Relaxed structures from a DFT study of an ordered monolayer of the thiol C4H10S (R-SH → RS* + ½ H2, R = butyl) on bare Mo(110)

They can include metastable forms, forms that only their symmetry keeps from distorting, and reference structures, such as a clean host or a free molecule. Many lattices were held, and may come from another functional. Learned potentials proposed many of the starting structures, and made any amorphous part.

A slab (4 C, 9 H, 12 Mo and 1 S atoms), relaxed in rev-vdW-DF2 with the first 6 atoms held:
26
Lattice="0.9076 5.1342 0 -3.6304 2.5671 0 0 0 30" pbc="T T F"
Mo -1.815 1.284 1
Mo -2.723 3.851 1
Mo 0 3.851 1
Mo 0 0 3.223
Mo -0.908 2.567 3.223
Mo -1.815 5.134 3.223
Mo -1.798 1.309 5.438
Mo -0.018 3.826 5.438
Mo -2.723 3.851 5.455
Mo -1.803 5.148 7.575
Mo 0.897 5.118 7.578
Mo -0.911 2.567 7.754
S -2.735 3.864 9.373
C -2.663 3.781 11.24
H 0.706 4.545 11.304
H -1.678 3.344 11.469
H -1.136 0.88 11.596
H -2.672 4.827 11.591
C -0.169 0.391 11.821
C -0.009 0.189 13.333
H -2.669 2.263 13.528
H -0.299 3.506 13.491
H 0.05 1.174 13.832
H -1.205 4.998 13.82
C -0.229 4.503 13.957
H -0.074 4.359 15.037

A slab (4 C, 9 H, 12 Mo and 1 S atoms), relaxed in rev-vdW-DF2 with the first 6 atoms held:
26
Lattice="0.9076 5.1342 0 -3.6304 2.5671 0 0 0 30" pbc="T T F"
Mo -1.815 1.284 1
Mo -2.723 3.851 1
Mo 0 3.851 1
Mo 0 0 3.223
Mo -0.908 2.567 3.223
Mo -1.815 5.134 3.223
Mo -2.714 3.859 5.436
Mo -0.001 3.85 5.455
Mo -0.904 6.412 5.454
Mo -0.909 2.549 7.629
Mo -1.822 5.115 7.613
Mo -2.722 7.679 7.626
S -0.42 4.219 9.476
H -1.324 6.148 10.6
C -1.015 5.163 10.988
H -1.903 4.633 11.371
H -3.513 3.033 11.497
C 0.098 5.288 12.016
H 0.308 4.301 12.469
H -1.307 2.161 12.629
C -1.142 1.177 13.108
H -1.192 6.043 13.589
H -2.715 4.143 13.72
C -0.051 1.293 14.171
H -3.532 2.902 14.696
H -0.305 2.054 14.926

A slab (4 C, 9 H, 12 Mo and 1 S atoms), relaxed in rev-vdW-DF2 with the first 6 atoms held:
26
Lattice="0.9076 5.1342 0 -3.6304 2.5671 0 0 0 30" pbc="T T F"
Mo -1.815 1.284 1
Mo -2.723 3.851 1
Mo 0 3.851 1
Mo 0 0 3.223
Mo -0.908 2.567 3.223
Mo -1.815 5.134 3.223
Mo -2.707 3.876 5.438
Mo -0.926 6.393 5.438
Mo 0 3.851 5.456
Mo -3.623 2.582 7.578
Mo -0.923 2.552 7.576
Mo -1.819 5.138 7.751
S 0.038 3.817 9.375
C 0.16 3.765 11.241
H -3.032 2.872 11.331
H -2.736 5.541 11.464
H -0.83 3.435 11.599
H -0.19 5.87 11.56
C 0.57 5.108 11.821
C 0.756 5.038 13.342
H -2.424 4.166 13.544
H -2.113 6.839 13.579
H -0.505 2.017 13.763
H -0.182 4.684 13.809
C -3.379 3.808 13.961
H -3.258 3.727 15.053

A slab (8 C, 18 H, 28 Mo and 2 S atoms), relaxed in rev-vdW-DF2 with the first 14 atoms held:
56
Lattice="-9.076 2.5671 0 -0.9076 -5.1342 0 0 0 30" pbc="T T F"
Mo -2.723 -3.851 1
Mo -9.076 -1.284 1
Mo -6.353 -1.284 1
Mo -3.63 -1.284 1
Mo -0.908 -1.284 1
Mo -7.261 1.283 1
Mo -4.538 1.284 1
Mo -7.261 -2.567 3.223
Mo -4.538 -2.567 3.223
Mo -1.815 -2.567 3.223
Mo -8.168 0 3.223
Mo -5.446 0 3.223
Mo -2.723 0 3.223
Mo 0 0 3.223
Mo -2.741 -3.865 5.437
Mo -9.072 -1.255 5.437
Mo -6.355 -1.307 5.442
Mo -3.62 -1.281 5.445
Mo -0.903 -1.278 5.455
Mo -7.261 1.282 5.473
Mo -4.541 1.277 5.461
Mo -0.911 -5.124 7.63
Mo -1.842 -2.581 7.632
Mo -7.308 -2.533 7.642
Mo -5.436 -0.003 7.643
Mo -2.717 0.007 7.597
Mo -4.512 -2.543 7.655
Mo -8.113 -0.051 7.659
S -5.908 -3.532 9.404
S -0.506 -1.581 9.372
H -2.23 -3.122 11.048
H -7.147 -1.417 11.105
C -6.357 -3.419 11.202
C -0.771 -1.554 11.213
H -6.419 1.194 11.271
H -1.44 -0.692 11.367
H -5.445 -1.505 11.59
H -0.659 -3.666 11.661
C -1.396 -2.843 11.723
C -6.429 -1.994 11.721
H -4.689 1.12 11.737
H -8.87 1.236 11.673
H -3.399 -4.289 13.058
C -1.919 -2.689 13.156
C -6.843 -1.967 13.199
H -2.658 -1.866 13.179
H -7.584 0.085 13.24
H -7.838 -2.439 13.305
H -1.831 -4.793 13.731
C -2.559 -3.966 13.698
H -5.887 -0.082 13.744
H -6.146 -2.594 13.785
H -1.094 -2.378 13.824
C -6.879 -0.559 13.792
H -2.948 -3.821 14.717
H -7.194 -0.575 14.847

A slab (8 C, 18 H, 28 Mo and 2 S atoms), relaxed in rev-vdW-DF2 with the first 14 atoms held:
56
Lattice="4.538 10.2683 0 -3.6304 2.5671 0 0 0 30" pbc="T T F"
Mo -1.815 1.284 1
Mo -2.723 3.851 1
Mo 0 3.851 1
Mo -0.908 6.418 1
Mo 1.815 6.418 1
Mo 0.908 8.985 1
Mo 3.63 8.985 1
Mo 0 0 3.223
Mo -0.908 2.567 3.223
Mo -1.815 5.134 3.223
Mo 0.908 5.134 3.223
Mo 0 7.701 3.223
Mo 2.723 7.701 3.223
Mo 1.815 10.268 3.223
Mo 0.015 3.848 5.381
Mo 0.888 8.967 5.432
Mo -2.72 3.849 5.497
Mo -0.908 6.411 5.477
Mo 1.812 6.427 5.453
Mo 3.652 9.004 5.458
Mo 2.719 11.55 5.463
Mo -0.869 2.595 7.597
Mo -1.817 5.14 7.593
Mo 0.913 5.105 7.612
Mo 2.741 7.696 7.616
Mo 1.797 10.247 7.584
Mo -0.002 7.689 7.668
Mo -3.615 2.573 7.797
S -1.92 1.371 9.373
S 1.428 6.638 9.416
H -1.311 6.536 10.619
H -0.452 5.045 11.002
C -2.071 1.508 11.229
C 0.755 6.823 11.16
H 0.326 11.506 11.18
C -0.571 6.1 11.318
H 0.666 7.909 11.328
H -2.057 2.59 11.433
H 1.239 10.027 11.475
H -1.159 1.054 11.65
C 1.2 11.103 11.729
H 1.534 6.42 11.828
H 0.444 3.284 12.167
H -2.353 4.374 12.696
C -1.109 6.163 12.752
C 1.174 2.887 12.892
H -1.214 7.221 13.057
C 1.008 11.284 13.239
H 2.482 8.384 13.264
H -0.374 5.717 13.447
H 0.949 12.363 13.473
H -0.184 9.488 13.571
C 3.391 8.006 13.761
H 1.902 10.906 13.77
H 0.753 3.005 13.903
H 3.267 8.149 14.846

A slab (8 C, 18 H, 28 Mo and 2 S atoms), relaxed in rev-vdW-DF2 with the first 14 atoms held:
56
Lattice="4.538 10.2683 0 -3.6304 2.5671 0 0 0 30" pbc="T T F"
Mo -1.815 1.284 1
Mo -2.723 3.851 1
Mo 0 3.851 1
Mo -0.908 6.418 1
Mo 1.815 6.418 1
Mo 0.908 8.985 1
Mo 3.63 8.985 1
Mo 0 0 3.223
Mo -0.908 2.567 3.223
Mo -1.815 5.134 3.223
Mo 0.908 5.134 3.223
Mo 0 7.701 3.223
Mo 2.723 7.701 3.223
Mo 1.815 10.268 3.223
Mo -1.795 1.291 5.432
Mo -0.914 6.418 5.39
Mo -2.72 3.84 5.453
Mo 0.004 3.861 5.47
Mo 1.815 6.42 5.491
Mo 0.901 8.992 5.464
Mo 3.617 8.981 5.47
Mo -0.029 0.02 7.639
Mo -0.914 2.566 7.619
Mo 0.908 5.124 7.585
Mo -1.829 5.155 7.634
Mo -0.012 7.645 7.625
Mo 1.854 10.252 7.615
Mo 2.724 7.694 7.726
S 0.593 9.181 9.404
S -2.176 3.61 9.479
H -0.031 3.295 10.545
H 3.367 9.03 10.885
C -1.029 3.489 10.97
H -0.943 5.632 11.051
C 0.212 9.517 11.206
H 1.428 11.29 11.262
H 2.806 6.601 11.354
C 0.398 10.989 11.532
H -1.348 2.614 11.56
C -1.059 4.787 11.76
H 0.895 8.874 11.785
H -2.045 4.908 12.244
H 1.03 4.786 12.296
H 3.321 10.848 12.698
C 0.055 4.86 12.81
H 0.074 7.031 12.98
C 3.76 8.736 13.007
H -3.159 2.819 13.14
H 2.726 8.438 13.264
C 3.966 10.216 13.33
H -0.005 3.984 13.482
C 0.003 6.146 13.634
H 0.79 10.686 13.644
H -0.942 6.226 14.194
H 0.83 6.195 14.359
H 3.736 10.44 14.383

A slab (4 C, 9 H, 16 Mo and 1 S atoms), relaxed in rev-vdW-DF2 with the first 8 atoms held:
30
Lattice="-5.4456 0 0 -0.9076 -5.1342 0 0 0 30" pbc="T T F"
Mo -5.446 -3.851 1
Mo -2.723 -3.851 1
Mo -3.63 -1.284 1
Mo -0.908 -1.284 1
Mo -4.538 -2.567 3.223
Mo -1.815 -2.567 3.223
Mo -2.723 0 3.223
Mo 0 0 3.223
Mo -5.442 -3.875 5.445
Mo -2.704 -3.833 5.437
Mo -3.635 -1.277 5.455
Mo -0.909 -1.284 5.472
Mo -4.524 -2.58 7.618
Mo -1.771 -2.611 7.615
Mo -0.973 -5.101 7.659
Mo -2.685 -0.004 7.65
S -4.064 -0.969 9.389
H -2.923 -3.028 11.13
H -5.274 -4.6 11.209
C -4.274 -0.562 11.193
H -5.234 -1.01 11.495
H -2.167 -0.659 11.601
C -3.105 -1.062 12.028
C -3.02 -2.586 12.14
H -3.971 -2.967 12.558
H -0.893 -2.728 12.595
C -1.859 -3.041 13.023
H -3.198 -0.625 13.042
H -1.835 -4.137 13.128
H -1.932 -2.608 14.034

A slab (4 C, 9 H, 16 Mo and 1 S atoms), relaxed in rev-vdW-DF2 with the first 8 atoms held:
30
Lattice="5.4456 0 0 -1.8152 5.1342 0 0 0 30" pbc="T T F"
Mo 0.908 1.284 1
Mo 3.63 1.284 1
Mo 0 3.851 1
Mo 2.723 3.851 1
Mo 0 0 3.223
Mo 2.723 0 3.223
Mo -0.908 2.567 3.223
Mo 1.815 2.567 3.223
Mo 3.62 1.299 5.411
Mo 0.907 1.285 5.477
Mo 0.004 3.849 5.455
Mo 2.72 3.856 5.479
Mo 5.393 0.031 7.575
Mo 1.887 2.507 7.645
Mo 2.695 0.01 7.662
Mo 4.515 2.577 7.669
S 0.512 3.54 9.447
H 1.791 1.196 10.849
H 2.427 3.641 10.848
C 1.405 3.304 11.076
H 4.787 1.268 11.176
C 1.375 1.883 11.611
H 0.933 4.016 11.774
C -0.009 1.407 12.061
H -1.33 4.426 12.268
H 2.069 1.853 12.476
H -0.482 2.197 12.675
C 0.067 0.114 12.872
H 2.706 4.929 13.228
H 0.715 0.242 13.756

A slab (4 C, 9 H, 16 Mo and 1 S atoms), relaxed in rev-vdW-DF2 with the first 8 atoms held:
30
Lattice="-5.4456 0 0 -0.9076 -5.1342 0 0 0 30" pbc="T T F"
Mo -5.446 -3.851 1
Mo -2.723 -3.851 1
Mo -3.63 -1.284 1
Mo -0.908 -1.284 1
Mo -4.538 -2.567 3.223
Mo -1.815 -2.567 3.223
Mo -2.723 0 3.223
Mo 0 0 3.223
Mo -2.744 -3.871 5.441
Mo -5.439 -3.818 5.436
Mo -0.905 -1.291 5.45
Mo -3.629 -1.281 5.477
Mo -3.679 -5.096 7.633
Mo -0.907 -5.123 7.601
Mo -1.863 -2.577 7.643
Mo -4.482 -2.601 7.678
S -0.533 -1.519 9.364
H -4.645 -3.827 11.002
H -3.682 -1.522 11.122
C -0.371 -1.25 11.201
H -0.423 -0.158 11.293
H -1.266 -1.695 11.663
C -4.528 -1.81 11.777
C -4.541 -3.323 11.983
H -2.39 -3.594 12.074
H -5.432 -3.596 12.581
C -3.279 -3.804 12.692
H -4.355 -1.313 12.753
H -3.302 -4.886 12.888
H -3.144 -3.288 13.658
